Relaxed structures from a DFT study of interstitial H near the interface of amorphous HfO2 on amorphous SiO2

They can include metastable forms and reference structures, such as a clean host or a free molecule. Learned potentials proposed many of the starting structures, and made any amorphous part.

A periodic cell (HHf40O150Si35, charge -1), relaxed in r2SCAN:
226
Lattice="11 0 0 0 11 0 0 0 24.3671" pbc="T T T"
Si 8.099 2.329 0.091
Hf 7.974 7.245 0.105
Hf 3.287 10.776 0.271
O 0.893 8.634 0.53
O 1.173 3.277 0.596
Hf 4.273 7.548 0.888
O 7.539 1.09 1.018
O 9.261 3.063 0.971
H 10.164 1.097 1.159
Hf 10.594 4.71 1.159
O 6.181 7.975 1.156
Hf 10.769 10.265 1.211
O 1.552 0.272 1.287
O 8.68 5.768 1.443
O 8.991 8.517 1.358
Hf 7.245 9.943 1.527
O 3.959 0.913 1.896
O 3.457 9.286 1.866
Hf 2.189 2.121 2.133
O 0.67 5.949 2.312
O 9.125 10.596 2.416
O 4.199 3.383 2.538
O 3.431 6.697 2.486
Hf 9.256 1.662 2.744
Hf 5.662 1.984 2.806
O 7.406 2.99 2.904
O 0.261 9.135 2.927
O 5.86 10.84 2.925
O 0.203 1.645 3.11
O 9.868 4.198 3.235
Hf 7.944 4.93 3.228
Hf 1.63 7.663 3.219
O 7.377 8.971 3.306
O 1.687 3.612 3.444
Hf 9.341 8.437 3.41
Hf 3.709 10.474 3.522
O 5.971 5.471 3.623
Hf 3.961 5.07 3.685
O 2.538 1.026 3.965
Hf 0.383 5.059 4.347
O 8.341 6.71 4.32
O 8.137 0.681 4.352
O 10.876 7.192 4.407
O 2.769 8.805 4.475
O 2.176 6.064 4.647
O 5.336 1.769 4.694
Hf 6.715 10.111 4.849
Hf 1.081 2.051 5.026
O 4.719 10.213 5.212
O 9.172 9.189 5.316
O 10.034 2.385 5.362
O 3.876 3.938 5.371
O 7.656 4.441 5.418
O 6.16 8.216 5.535
O 4.487 6.343 5.567
Hf 6.551 6.261 5.606
O 0.273 0.188 5.662
O 1.263 3.946 5.854
Hf 9.18 0.475 6.054
O 10.177 5.369 6.055
Hf 4.137 8.41 6.139
Hf 9.772 7.352 6.197
Hf 4.412 2.259 6.408
Hf 9.08 3.675 6.601
Hf 2.743 5.215 6.603
O 2.404 1.688 6.665
O 7.28 10.729 6.704
O 8.017 6.775 7.058
O 0.411 8.101 7.12
O 8.316 1.917 7.193
Hf 0.793 10.141 7.223
O 2.744 9.747 7.357
O 4.858 0.598 7.548
O 3.166 7.071 7.479
O 5.881 2.939 7.646
O 9.783 10.422 7.759
O 5.059 8.811 7.923
O 3.4 3.743 7.977
O 1.244 5.573 8.046
O -0.001 3.111 8.074
Hf 6.746 1.019 8.234
O 5.786 5.806 8.152
Hf 1.811 2.3 8.535
O 8.789 4.288 8.55
O 0.889 0.505 8.711
Hf 1.645 7.481 8.774
Hf 7.763 6.074 8.963
Hf 3.982 10.382 8.955
O 9.774 6.57 9.241
Hf 5.09 4.067 9.284
Hf 10.814 4.704 9.268
Hf 4.879 7.413 9.339
O 3.324 1.331 9.529
O 0.399 9.004 9.588
O 6.064 10.505 9.612
O 8.409 1.163 9.666
O 3.152 8.533 9.685
Hf 10.078 10.864 9.728
O 6.92 7.66 9.805
O 3.777 5.836 9.971
O 5.95 2.257 10.1
O 6.859 4.679 10.237
O 1.387 3.612 10.32
O 1.052 6.334 10.498
Hf 7.976 2.969 10.574
O 9.046 9.33 10.659
O 9.835 3.773 10.939
Hf 10.393 7.731 10.877
Hf 7.035 9.407 10.979
O 10.812 0.974 11.148
O 3.973 3.69 11.067
O 5.103 8.369 11.299
O 3.869 10.627 11.286
Hf 4.203 1.712 11.4
Hf 2.579 5.128 11.468
O 8.941 6.666 11.839
Hf 0.268 2.678 11.907
Si 4.152 9.336 12.208
O 7.315 10.909 12.202
O 2.359 1.915 12.347
O 7.854 2.466 12.443
O 0.328 7.891 12.587
O 5.422 1.604 12.938
O 1.024 4.408 13.01
O 7.238 8.228 12.951
O 2.886 8.72 13.006
Si 6.989 1.23 13.058
O 3.465 5.946 13.056
Si 8.357 7.054 13.265
O 5.175 9.758 13.434
Si 1.834 1.453 13.837
O 0.32 1.978 13.802
O 1.917 10.877 14
O 7.665 5.827 14.051
Si 0.02 7.622 14.134
Si 6.162 8.696 14.132
O 9.408 7.765 14.284
O 9.662 4.214 14.357
Si 4.335 6.066 14.399
O 5.378 7.328 14.428
Si 2.252 9.369 14.363
Si 0.262 4.608 14.467
O 7.43 0.965 14.597
O 5.071 4.626 14.614
O 0.433 6.189 14.726
O 2.815 2.136 14.905
O 0.909 8.695 14.942
Si 8.367 4.831 15.126
O 7.067 9.406 15.27
O 3.345 9.305 15.55
O 7.242 3.817 15.729
Si 7.691 10.866 15.724
O 0.749 3.916 15.848
O 3.544 6.318 15.813
Si 5.628 3.89 15.952
O 5.008 2.416 16.225
O 9.258 10.907 16.174
Si 3.46 1.979 16.372
O 8.928 5.697 16.372
O 0.385 1.415 16.801
O 3.216 0.504 16.953
Si 3.411 9.92 17.034
O 6.901 0.246 17.077
Si 0.97 2.928 17.101
O 5.086 4.745 17.239
Si 4.331 6.191 17.232
Si 10.085 0.615 17.384
O 2.571 2.911 17.358
O 5.574 7.212 17.429
O 4.858 9.702 17.643
Si 8.982 5.729 17.975
O 2.412 9.116 18.014
O 9.236 1.735 18.216
Si 6.223 10.306 18.178
O 10.341 6.451 18.448
O 3.28 6.561 18.401
O 0.254 3.406 18.477
O 10.447 10.495 18.499
O 8.787 4.247 18.562
O 7.797 6.539 18.636
O 7.099 9.003 18.571
Si 6.542 7.487 18.696
Si 9.756 3.058 19.002
Si 2.667 7.916 19.081
O 5.994 0.183 19.497
O 1.286 7.527 19.738
Si 10.742 7.163 19.842
Si 9.972 10.151 20.017
O 5.843 7.147 20.113
O 9.94 8.543 20.147
O 3.635 8.46 20.275
O 8.498 10.724 20.354
Si 7.085 0.44 20.649
O 9.699 2.911 20.621
O 7.266 2.03 20.75
O 0.018 10.873 21.034
O 10.497 6.119 21.061
Si 4.683 7.579 21.152
Si 8.394 2.829 21.579
O 3.86 6.3 21.714
O 7.747 4.253 21.979
O 6.434 10.913 22.013
O 5.416 8.474 22.305
O 0.96 7.585 22.526
Si 0.422 0.243 22.557
O 5.09 4.182 22.561
Si 10.632 6.594 22.616
O 0.894 1.811 22.662
O 2.498 4.078 22.752
Si 3.783 5.11 22.845
O 1.776 10.28 22.928
O 8.692 2.018 22.967
O 9.304 7.365 23.044
Si 6.143 9.731 23.043
Si 6.58 4.468 23.107
Si 1.898 2.773 23.538
Si 1.63 8.666 23.489
O 10.374 10.694 23.622
O 10.83 5.405 23.698
O 6.693 5.954 23.655
O 3.223 8.59 23.801
O 7.489 9.29 23.819
O 3.059 1.787 24.095
O 6.845 3.35 24.276
O 3.847 5.86 24.267
O 5.27 10.363 24.27

A periodic cell (HHf40O150Si35, net moment 1 μB), relaxed in r2SCAN:
226
Lattice="11 0 0 0 11 0 0 0 24.3671" pbc="T T T"
Hf 8.011 7.323 0.156
O 0.639 8.625 0.42
Hf 3.179 10.694 0.377
H 7.109 1.267 0.46
O 1.236 3.33 0.558
Hf 4.258 7.521 0.96
O 9.584 2.864 1.102
Hf 10.677 4.72 1.134
O 6.539 0.85 1.152
Hf 10.685 10.23 1.203
O 1.397 0.281 1.333
O 6.174 7.978 1.329
O 8.712 5.749 1.392
O 8.972 8.662 1.484
Hf 7.169 9.913 1.657
O 9.036 0.209 1.945
O 3.862 0.768 1.995
O 3.225 9.189 1.98
Hf 2.213 2.151 2.135
O 0.578 6.024 2.324
O 4.253 3.236 2.486
O 3.373 6.643 2.512
Hf 5.63 1.816 2.79
O 7.408 2.883 2.847
O 0.182 9.109 2.96
O 0.297 1.795 3.144
Hf 9.268 1.882 3.144
Hf 7.849 4.888 3.09
O 5.653 10.573 3.057
O 1.904 3.883 3.198
O 9.813 4.152 3.255
Hf 1.634 7.652 3.275
O 5.912 5.372 3.519
Hf 9.358 8.257 3.534
O 7.595 9.183 3.478
Hf 3.828 4.913 3.615
Hf 3.598 10.405 3.634
O 2.55 1.079 4.039
O 8.241 6.612 4.163
Hf 0.384 5.004 4.326
O 8.174 0.563 4.39
O 10.882 7.085 4.516
O 2.677 8.745 4.598
O 2.158 6.02 4.691
O 5.47 1.553 4.758
Hf 6.557 10.152 4.952
Hf 1.049 1.868 5.146
O 9.927 2.258 5.25
O 3.899 3.828 5.334
O 7.597 4.36 5.343
O 6.089 8.189 5.426
O 9.32 8.987 5.449
O 4.559 10.182 5.367
Hf 6.526 6.212 5.477
O 4.488 6.248 5.565
O 1.277 3.808 5.72
O 0.257 0.095 5.803
Hf 9.159 0.297 6.142
O 10.16 5.229 6.054
Hf 4.109 8.318 6.189
Hf 4.443 2.155 6.388
Hf 9.863 7.225 6.378
Hf 8.984 3.596 6.547
Hf 2.775 5.127 6.578
O 2.434 1.591 6.702
O 7.267 10.624 6.767
O 7.965 6.676 6.979
O 8.345 1.802 7.206
O 0.533 7.969 7.172
Hf 0.784 10.002 7.39
O 3.208 6.955 7.499
O 2.741 9.671 7.451
O 4.879 0.549 7.605
O 5.913 2.881 7.618
O 9.747 10.279 7.842
O 5.08 8.723 7.939
O 0.019 3.016 7.985
O 3.423 3.656 7.955
O 1.274 5.456 8.005
O 5.771 5.736 8.19
Hf 6.746 0.987 8.295
O 8.773 4.214 8.489
Hf 1.828 2.218 8.559
O 0.836 0.467 8.784
Hf 1.729 7.348 8.827
Hf 7.751 6.011 8.907
Hf 4.014 10.303 9.001
O 9.79 6.529 9.074
Hf 10.806 4.602 9.182
Hf 5.095 4.006 9.253
Hf 4.911 7.339 9.374
O 3.323 1.233 9.545
O 0.461 8.924 9.535
O 6.091 10.438 9.634
O 8.427 1.147 9.696
O 3.196 8.451 9.729
O 6.96 7.591 9.805
Hf 10.034 10.852 9.79
O 3.721 5.787 9.923
O 5.967 2.195 10.075
O 6.873 4.631 10.23
O 1.38 3.509 10.263
O 1.012 6.228 10.481
Hf 7.974 2.946 10.614
O 9.061 9.26 10.637
Hf 10.414 7.677 10.813
O 9.852 3.699 10.883
O 3.993 3.626 11.025
Hf 7.059 9.336 11.003
O 10.799 0.863 11.252
O 5.142 8.3 11.326
O 3.898 10.555 11.303
Hf 4.215 1.648 11.399
Hf 2.579 5.036 11.439
O 9 6.624 11.822
Hf 0.278 2.601 11.898
Si 4.2 9.277 12.239
O 7.373 10.882 12.166
O 2.38 1.877 12.322
O 7.853 2.444 12.475
O 0.342 8.029 12.494
O 5.441 1.537 12.922
O 1.055 4.367 12.889
O 3.5 5.902 12.966
O 7.283 8.201 12.951
Si 7.009 1.173 13.055
O 2.968 8.667 13.089
Si 8.423 7.046 13.247
O 5.247 9.726 13.435
Si 1.898 1.441 13.839
O 0.373 1.932 13.794
O 7.717 5.833 14.037
Si 0.078 7.692 14.041
O 2.061 10.875 14.037
Si 6.203 8.642 14.145
O 9.699 4.185 14.194
O 9.468 7.798 14.239
Si 0.285 4.638 14.322
Si 4.339 6.031 14.328
O 5.402 7.279 14.401
Si 2.358 9.364 14.435
O 0.482 6.215 14.513
O 7.436 0.889 14.588
O 5.078 4.598 14.563
O 2.879 2.195 14.862
O 0.977 8.695 14.927
Si 8.433 4.781 15.043
O 7.09 9.334 15.306
O 7.271 3.832 15.688
O 0.835 3.959 15.663
O 3.478 6.3 15.696
O 3.432 9.313 15.651
Si 7.684 10.814 15.741
Si 5.654 3.945 15.935
O 9.249 10.873 16.198
O 4.991 2.503 16.309
O 9.156 5.572 16.254
Si 3.439 2.038 16.368
O 0.341 1.504 16.73
O 3.093 0.558 16.893
O 6.857 0.244 17.049
Si 0.937 3.024 16.959
Si 4.225 6.263 17.141
Si 3.381 9.995 17.122
O 5.171 4.929 17.155
Si 10.051 0.711 17.338
O 2.518 2.981 17.319
O 5.248 7.499 17.418
Si 8.888 5.835 17.815
O 9.134 1.885 18.015
O 7.597 6.721 18.007
O 2.377 9.1 18.025
O 4.729 10.018 17.952
O 0.1 3.652 18.189
O 3.107 6.468 18.291
Si 6.199 10.489 18.293
O 10.151 6.59 18.449
O 8.586 4.413 18.518
O 10.448 10.704 18.546
Si 6.404 7.599 18.555
O 6.963 9.114 18.689
Si 9.645 3.233 18.755
Si 2.604 7.839 19.033
O 6.179 0.499 19.535
O 1.218 7.487 19.708
Si 10.655 7.234 19.831
O 5.897 7.033 19.991
Si 10.012 10.266 20.047
O 9.945 8.659 20.137
O 3.636 8.283 20.214
O 9.761 3.049 20.35
O 8.564 10.834 20.451
Si 7.173 0.556 20.794
O 7.419 2.097 21.145
O 10.357 6.197 21.05
Si 4.751 7.463 21.063
O 0.079 10.904 21.089
Si 8.63 3.103 21.476
O 4.015 6.182 21.719
O 7.874 4.5 21.79
O 6.426 10.883 22.041
O 5.453 8.41 22.186
O 0.965 7.547 22.462
Si 0.49 0.326 22.587
O 1.114 1.831 22.596
Si 10.606 6.618 22.602
O 5.312 4.139 22.68
O 9.394 2.621 22.829
O 2.709 4.032 22.798
Si 3.985 5.058 22.9
Si 6.815 4.606 23.03
Si 6.063 9.667 23.01
O 1.747 10.247 22.992
O 9.366 7.474 23.14
Si 1.55 8.62 23.482
Si 2.023 2.777 23.565
O 6.792 6.106 23.567
O 10.391 0.023 23.709
O 10.811 5.408 23.665
O 3.085 8.44 23.916
O 7.377 9.301 23.903
O 4.997 10.156 24.123
Si 8.602 2.51 24.234
O 7.37 3.594 24.201
O 3.071 1.759 24.278
O 4.028 5.827 24.319

A periodic cell (HHf40O150Si35, charge +1), relaxed in r2SCAN:
226
Lattice="11 0 0 0 11 0 0 0 24.3671" pbc="T T T"
Hf 8.069 7.331 0.135
Hf 3.344 10.741 0.251
O 7.102 1.254 0.473
O 1.238 3.262 0.573
O 0.86 8.734 0.667
Hf 4.337 7.547 0.927
O 9.362 2.784 1.052
Hf 10.621 4.597 1.157
O 6.251 7.976 1.21
O 1.678 0.226 1.307
O 9.02 8.715 1.428
O 8.71 5.813 1.494
Hf 7.236 9.997 1.498
Hf 10.791 10.444 1.451
O 8.872 0.191 1.923
O 4.002 0.913 1.911
O 3.584 9.305 1.865
Hf 2.213 2.08 2.087
O 0.641 5.841 2.311
O 3.39 6.71 2.485
O 4.053 3.384 2.588
O 0.078 1.244 2.839
O 7.332 2.945 2.839
Hf 5.55 2.001 2.88
O 5.9 10.883 2.936
O 0.137 9.13 3.047
Hf 9.209 1.856 3.13
O 9.768 4.081 3.228
Hf 7.874 4.938 3.199
Hf 1.56 7.616 3.233
O 7.481 9.072 3.307
O 1.383 3.369 3.424
Hf 9.29 8.235 3.435
Hf 3.7 10.438 3.515
O 5.947 5.449 3.619
Hf 3.969 5.119 3.714
O 2.511 0.991 3.94
O 8.297 6.615 4.319
O 8.191 0.556 4.381
Hf 0.349 4.939 4.358
O 10.868 7.068 4.414
O 2.729 8.759 4.435
O 2.144 5.965 4.607
O 5.336 1.732 4.755
Hf 6.684 10.066 4.875
Hf 1.117 1.938 5.063
O 10.002 2.297 5.172
O 4.695 10.158 5.199
O 3.847 3.882 5.341
O 9.215 9.049 5.326
O 7.629 4.367 5.415
O 6.143 8.141 5.468
O 4.462 6.284 5.562
O 0.283 0.122 5.736
Hf 6.536 6.188 5.712
O 1.261 3.859 5.84
O 10.156 5.273 6.047
Hf 9.203 0.302 6.108
Hf 4.114 8.361 6.141
Hf 9.83 7.28 6.257
Hf 4.41 2.245 6.461
Hf 9.066 3.588 6.594
Hf 2.731 5.148 6.608
O 2.401 1.636 6.666
O 7.288 10.624 6.716
O 8.038 6.762 7.06
O 0.475 8.009 7.127
O 8.371 1.802 7.159
O 2.776 9.72 7.343
Hf 0.818 10.047 7.307
O 3.142 7.016 7.446
O 4.885 0.555 7.538
O 5.929 2.896 7.646
O 9.777 10.277 7.79
O 5.076 8.737 7.889
O 10.976 3.036 8.004
O 3.424 3.68 7.955
O 1.252 5.483 8.046
O 5.831 5.766 8.066
Hf 6.762 0.966 8.245
O 8.771 4.23 8.494
Hf 1.797 2.236 8.56
O 0.856 0.464 8.737
Hf 1.679 7.386 8.816
Hf 7.787 6.035 8.963
Hf 4.022 10.33 8.959
Hf 10.8 4.616 9.24
O 9.794 6.497 9.219
Hf 5.109 4.021 9.28
Hf 4.906 7.363 9.339
O 3.328 1.262 9.503
O 0.435 8.932 9.552
O 6.089 10.442 9.597
O 8.422 1.131 9.658
O 3.186 8.479 9.662
O 6.938 7.607 9.802
Hf 10.052 10.82 9.759
O 3.793 5.78 9.917
O 5.958 2.201 10.082
O 6.863 4.643 10.219
O 1.373 3.523 10.27
O 1.064 6.265 10.512
Hf 7.959 2.919 10.604
O 9.053 9.265 10.652
O 9.83 3.703 10.901
Hf 10.412 7.683 10.882
O 3.982 3.631 11.026
Hf 7.047 9.35 11.013
O 10.803 0.895 11.18
O 5.122 8.312 11.288
O 3.895 10.567 11.263
Hf 4.203 1.652 11.401
Hf 2.59 5.06 11.467
Hf 0.264 2.611 11.913
O 8.984 6.637 11.877
Si 4.182 9.286 12.207
O 7.353 10.896 12.164
O 2.362 1.874 12.315
O 7.844 2.442 12.466
O 0.342 7.978 12.558
O 5.428 1.545 12.924
O 1.058 4.362 12.934
O 3.505 5.902 12.998
O 7.27 8.208 12.974
O 2.934 8.672 13.022
Si 6.998 1.181 13.069
Si 8.406 7.052 13.306
O 5.229 9.729 13.401
Si 1.874 1.426 13.832
O 0.349 1.923 13.791
O 2.007 10.856 13.991
O 7.719 5.848 14.125
Si 0.064 7.654 14.108
O 9.688 4.182 14.238
Si 6.179 8.665 14.156
O 9.457 7.799 14.296
Si 0.281 4.604 14.386
Si 4.345 6.033 14.369
O 5.38 7.302 14.417
Si 2.324 9.348 14.381
O 7.449 0.901 14.597
O 5.1 4.608 14.59
O 0.47 6.184 14.594
O 2.857 2.164 14.858
O 0.975 8.679 14.949
Si 8.438 4.777 15.115
O 7.061 9.373 15.312
O 3.426 9.295 15.561
O 7.27 3.821 15.738
O 0.788 3.913 15.745
O 3.488 6.279 15.74
Si 7.696 10.835 15.765
Si 5.65 3.912 15.955
O 9.258 10.873 16.24
O 5.007 2.447 16.254
Si 3.454 2.001 16.35
O 9.169 5.518 16.353
O 0.366 1.45 16.789
O 3.131 0.52 16.882
Si 0.961 2.968 17.035
Si 3.39 9.948 17.039
O 6.893 0.265 17.093
O 5.109 4.826 17.203
Si 4.221 6.198 17.193
O 2.556 2.941 17.322
Si 10.077 0.661 17.409
O 5.321 7.361 17.458
O 4.793 9.857 17.753
Si 8.962 5.757 17.929
O 2.381 9.088 17.963
O 9.198 1.828 18.146
O 7.645 6.583 18.19
Si 6.197 10.382 18.231
O 3.103 6.477 18.335
O 0.203 3.533 18.352
O 10.226 6.556 18.519
Si 6.454 7.526 18.602
O 7.026 9.041 18.604
O 10.472 10.631 18.608
O 8.723 4.347 18.669
Si 9.741 3.14 18.93
Si 2.617 7.88 19.027
O 6.004 0.28 19.544
O 1.247 7.604 19.776
Si 10.701 7.241 19.893
O 5.923 7.092 20.078
Si 9.96 10.226 20.097
O 3.674 8.382 20.165
O 9.904 8.618 20.215
O 8.484 10.809 20.388
O 9.78 2.929 20.543
Si 7.094 0.554 20.681
O 7.284 2.142 20.776
O 10.506 6.189 21.122
Si 4.738 7.572 21.075
O 10.942 10.875 21.219
Si 8.476 2.959 21.487
O 3.951 6.318 21.733
O 7.876 4.416 21.837
O 6.473 0.038 22.082
O 5.409 8.575 22.189
O 1.033 1.854 22.62
O 5.265 4.244 22.584
Si 0.453 0.322 22.676
Si 10.701 6.576 22.682
O 1.077 7.487 22.702
O 2.65 4.096 22.781
O 8.809 2.2 22.899
Si 3.927 5.136 22.857
Si 6.762 4.695 22.99
Si 6.184 9.744 22.984
O 1.75 10.267 23.018
O 9.483 7.471 23.186
O 6.819 6.218 23.44
Si 2.018 2.792 23.52
Si 1.615 8.668 23.627
O 10.776 5.311 23.709
O 7.517 9.292 23.783
O 10.473 0.045 23.908
O 3.227 8.598 23.886
O 3.143 1.784 24.122
H 6.396 1.168 24.176
O 7.183 3.748 24.267
O 4.004 5.862 24.295
O 5.336 10.353 24.264
Si 8.185 2.482 24.361

A periodic cell (HHf40O150Si35, net moment 1 μB), relaxed in r2SCAN:
226
Lattice="11 0 0 0 11 0 0 0 24.3671" pbc="T T T"
Hf 7.998 7.328 0.174
Hf 3.275 10.735 0.339
O 0.794 8.599 0.5
O 1.212 3.288 0.566
Hf 4.296 7.534 0.952
O 9.474 2.791 1.109
Hf 10.642 4.668 1.142
O 6.195 8.003 1.247
O 1.504 0.271 1.327
Hf 10.798 10.203 1.262
O 9.053 8.696 1.401
O 8.721 5.772 1.463
Hf 7.237 10.096 1.52
O 3.346 9.226 1.93
O 9.168 0.152 2.045
O 3.945 0.821 1.95
Hf 2.277 2.178 2.127
O 0.602 5.967 2.289
O 4.294 3.261 2.483
O 3.407 6.656 2.517
Hf 5.688 1.828 2.855
O 7.425 2.91 2.884
O 0.208 9.107 2.985
O 5.721 10.649 2.995
O 0.33 1.805 3.118
Hf 9.279 1.873 3.14
O 1.949 3.884 3.202
O 9.836 4.128 3.245
Hf 7.873 4.908 3.164
Hf 1.638 7.621 3.263
O 7.571 9.161 3.31
Hf 9.334 8.258 3.439
Hf 3.853 4.919 3.617
O 5.942 5.383 3.581
Hf 3.654 10.415 3.582
O 2.587 1.074 4.008
Hf 0.402 4.987 4.303
O 8.292 6.626 4.255
O 8.147 0.561 4.374
O 10.884 7.079 4.44
O 2.705 8.756 4.54
O 2.154 6.027 4.689
O 5.452 1.593 4.777
Hf 6.625 10.07 4.877
Hf 1.064 1.842 5.11
O 9.942 2.226 5.235
O 3.899 3.837 5.342
O 9.256 9.029 5.346
O 4.632 10.146 5.295
O 7.641 4.355 5.383
O 6.119 8.136 5.411
O 4.469 6.247 5.573
Hf 6.509 6.166 5.57
O 1.275 3.784 5.702
O 0.257 0.069 5.76
O 10.181 5.234 6.029
Hf 9.15 0.283 6.109
Hf 4.113 8.312 6.152
Hf 9.819 7.231 6.252
Hf 4.424 2.161 6.402
Hf 9.05 3.571 6.567
Hf 2.761 5.121 6.575
O 2.42 1.573 6.693
O 7.257 10.602 6.723
O 7.997 6.694 7.006
O 0.462 7.956 7.134
O 8.337 1.789 7.181
O 2.726 9.646 7.414
Hf 0.77 9.988 7.35
O 3.187 6.954 7.483
O 4.861 0.522 7.578
O 5.902 2.859 7.622
O 9.736 10.261 7.806
O 3.409 3.643 7.949
O 5.07 8.707 7.907
O 0.002 3.021 7.972
O 1.263 5.448 8.01
O 5.79 5.722 8.122
Hf 6.738 0.948 8.253
Hf 1.811 2.202 8.547
O 8.774 4.195 8.495
O 0.817 0.451 8.746
Hf 1.694 7.35 8.792
Hf 7.764 5.999 8.914
Hf 4.001 10.284 8.976
Hf 10.807 4.595 9.209
O 9.781 6.477 9.181
Hf 5.092 3.99 9.25
Hf 4.9 7.322 9.344
O 3.305 1.214 9.528
O 0.441 8.914 9.52
O 6.075 10.412 9.607
O 8.415 1.116 9.662
O 3.183 8.428 9.7
O 6.94 7.568 9.797
Hf 10.025 10.821 9.762
O 3.766 5.749 9.923
O 5.953 2.174 10.067
O 6.86 4.616 10.209
O 1.376 3.496 10.262
O 1.047 6.235 10.485
Hf 7.97 2.922 10.57
O 9.053 9.235 10.63
Hf 10.422 7.667 10.841
O 9.848 3.672 10.884
O 3.981 3.602 11.023
Hf 7.046 9.316 10.986
O 10.793 0.849 11.214
O 5.125 8.285 11.311
O 3.88 10.537 11.287
Hf 4.21 1.627 11.386
Hf 2.583 5.027 11.44
Hf 0.275 2.575 11.895
O 9.024 6.614 11.866
O 7.358 10.877 12.122
Si 4.192 9.266 12.229
O 2.376 1.858 12.324
O 7.847 2.436 12.434
O 0.355 8.027 12.518
O 5.436 1.525 12.911
O 1.036 4.349 12.897
O 7.285 8.196 12.943
Si 7.008 1.166 13.017
O 3.477 5.892 12.984
O 2.975 8.661 13.105
Si 8.43 7.054 13.276
O 5.249 9.725 13.412
Si 1.893 1.431 13.844
O 0.362 1.904 13.789
O 7.707 5.857 14.076
Si 0.086 7.687 14.064
Si 6.197 8.638 14.128
O 2.071 10.868 14.057
O 9.673 4.191 14.217
Si 0.265 4.626 14.332
Si 4.322 6.037 14.343
O 9.475 7.814 14.264
O 5.386 7.283 14.386
O 7.478 0.876 14.534
O 0.473 6.203 14.528
Si 2.372 9.358 14.456
O 5.062 4.607 14.584
O 2.856 2.205 14.87
O 0.996 8.681 14.951
Si 8.416 4.792 15.073
O 7.09 9.325 15.285
O 7.253 3.834 15.704
O 0.791 3.942 15.683
O 3.486 6.325 15.723
O 3.446 9.317 15.674
Si 7.666 10.813 15.707
Si 5.639 3.958 15.957
O 9.207 10.863 16.234
O 4.961 2.526 16.331
O 9.123 5.582 16.294
Si 3.413 2.051 16.378
O 0.301 1.49 16.753
O 6.76 0.272 16.95
O 3.088 0.565 16.897
Si 0.896 3.01 16.983
Si 3.376 10.007 17.143
O 5.176 4.951 17.177
Si 4.245 6.296 17.164
O 2.479 2.976 17.335
Si 10.017 0.695 17.369
O 5.289 7.518 17.429
Si 8.882 5.825 17.863
O 2.364 9.121 18.045
O 4.706 10.03 18.01
O 9.101 1.858 18.07
O 7.624 6.743 18.115
O 0.066 3.622 18.229
Si 6.189 10.535 18.244
O 3.143 6.516 18.327
O 8.559 4.397 18.545
O 10.175 6.539 18.487
Si 6.426 7.659 18.582
O 6.994 9.179 18.632
O 10.422 10.676 18.564
Si 9.609 3.213 18.803
Si 2.606 7.874 19.068
O 6.242 0.588 19.445
O 1.22 7.506 19.732
Si 10.664 7.214 19.86
O 5.905 7.168 20.04
Si 9.993 10.235 20.064
O 9.922 8.628 20.153
O 3.61 8.336 20.268
O 9.708 3.041 20.403
O 8.559 10.819 20.499
Si 7.149 0.54 20.765
O 10.406 6.184 21.09
Si 4.725 7.504 21.108
O 0.072 10.869 21.099
O 7.381 2.055 21.215
Si 8.586 3.071 21.543
O 3.997 6.177 21.679
O 7.818 4.454 21.882
O 6.308 10.77 21.887
O 5.379 8.378 22.325
O 1.013 7.532 22.532
Si 0.484 0.297 22.592
O 1.067 1.815 22.609
Si 10.637 6.605 22.645
O 5.236 4.135 22.707
O 2.636 4.051 22.777
O 9.329 2.582 22.899
Si 3.92 5.073 22.881
Si 6.091 9.668 23.017
O 1.757 10.256 22.999
Si 6.746 4.518 23.118
O 9.382 7.443 23.163
Si 1.629 8.629 23.509
Si 1.993 2.776 23.551
O 10.819 5.378 23.691
O 6.794 5.993 23.715
O 10.388 10.945 23.718
H 8.665 0.318 23.832
O 7.45 9.268 23.803
O 3.202 8.566 23.881
O 7.927 0.836 24.245
O 3.092 1.781 24.218
O 7.207 3.397 24.235
Si 8.479 2.393 24.266
O 3.937 5.874 24.28
O 5.239 10.326 24.259
